Relaxed surfaces of LiCN (Pnma)

Miller indices refer to the conventional cell with roughly a = 8.7 Å, b = 3.7 Å, c = 6.6 Å. A slab's termination, or an adsorbate's site, needn't be the most stable one. Unless it was free, the lattice is the bulk crystal's, which may come from another functional.

A (011) slab (16 C, 16 Li and 16 N atoms), relaxed in r2SCAN:
48
Lattice="7.555 0 0 0 8.6862 0 0 0 25.1058" pbc="T T F"
Li 5.669 1.055 7.383
Li 1.891 3.288 7.383
N 2.624 5.052 7.64
N 6.401 7.977 7.64
C 3.043 1.583 7.732
C 6.82 2.76 7.732
C 3.322 5.946 7.906
C 7.099 7.083 7.906
N 3.756 0.736 8.099
N 7.533 3.607 8.099
Li 0.767 5.502 8.516
Li 4.545 7.527 8.516
Li 3.736 1.057 10.26
Li 7.514 3.286 10.26
N 0.669 5.136 10.686
N 4.446 7.893 10.686
C 1.189 1.666 10.883
C 4.966 2.677 10.883
C 1.358 6.004 11.053
C 5.136 7.026 11.053
N 1.874 0.807 11.276
N 5.652 3.536 11.276
Li 6.362 5.424 11.692
Li 2.584 7.605 11.692
Li 1.89 1.081 13.414
Li 5.667 3.262 13.414
N 6.377 5.15 13.83
N 2.6 7.879 13.83
C 6.893 1.661 14.053
C 3.116 2.683 14.053
C 7.063 6.009 14.223
C 3.285 7.02 14.223
N 0.028 0.793 14.42
N 3.805 3.55 14.42
Li 4.516 5.4 14.846
Li 0.738 7.629 14.846
Li 7.485 1.159 16.59
Li 3.707 3.184 16.59
N 4.496 5.079 17.007
N 0.718 7.95 17.007
C 4.93 1.603 17.2
C 1.152 2.74 17.2
C 5.209 5.926 17.374
C 1.431 7.103 17.374
N 5.628 0.709 17.466
N 1.85 3.634 17.466
Li 2.583 5.398 17.723
Li 6.36 7.631 17.723

A (011) slab (24 C, 24 Li and 24 N atoms), relaxed in r2SCAN with the first 24 atoms held:
72
Lattice="7.555 0 0 0 8.6862 0 0 0 31.509" pbc="T T F"
Li 1.938 1.079 13.433
Li 5.716 3.264 13.433
N 6.383 5.172 13.802
N 2.605 7.857 13.802
C 6.959 1.688 14.122
C 3.182 2.655 14.122
C 7.074 6.031 14.186
C 3.297 6.999 14.186
N 0.096 0.829 14.505
N 3.874 3.514 14.505
Li 4.541 5.422 14.874
Li 0.763 7.607 14.874
Li 0.165 1.079 16.635
Li 3.943 3.264 16.635
N 4.61 5.172 17.004
N 0.832 7.857 17.004
C 5.187 1.688 17.323
C 1.409 2.655 17.323
C 5.302 6.031 17.387
C 1.524 6.999 17.387
N 5.879 0.829 17.707
N 2.101 3.514 17.707
Li 2.768 5.422 18.076
Li 6.546 7.607 18.076
Li 5.663 1.056 7.372
Li 1.885 3.287 7.372
N 2.618 5.053 7.618
N 6.396 7.977 7.618
C 3.038 1.586 7.725
C 6.815 2.757 7.725
C 3.317 5.946 7.882
C 7.095 7.083 7.882
N 3.753 0.74 8.089
N 7.531 3.603 8.089
Li 0.762 5.503 8.497
Li 4.539 7.526 8.497
Li 3.74 1.054 10.252
Li 7.517 3.289 10.252
N 0.658 5.148 10.662
N 4.435 7.881 10.662
C 1.204 1.688 10.894
C 4.981 2.655 10.894
C 1.345 6.019 11.023
C 5.123 7.01 11.023
N 1.891 0.832 11.292
N 5.669 3.511 11.292
Li 6.353 5.42 11.677
Li 2.576 7.61 11.677
Li 5.908 1.077 19.832
Li 2.13 3.266 19.832
N 2.815 5.176 20.217
N 6.592 7.854 20.217
C 3.361 1.676 20.486
C 7.138 2.667 20.486
C 3.503 6.031 20.615
C 7.28 6.998 20.615
N 4.048 0.805 20.847
N 0.271 3.538 20.847
Li 0.966 5.397 21.257
Li 4.744 7.632 21.257
Li 3.945 1.16 23.012
Li 0.167 3.183 23.012
N 0.953 5.083 23.42
N 4.731 7.946 23.42
C 1.389 1.603 23.627
C 5.167 2.74 23.627
C 1.669 5.929 23.784
C 5.446 7.1 23.784
N 2.088 0.709 23.891
N 5.865 3.634 23.891
Li 6.598 5.399 24.137
Li 2.821 7.63 24.137
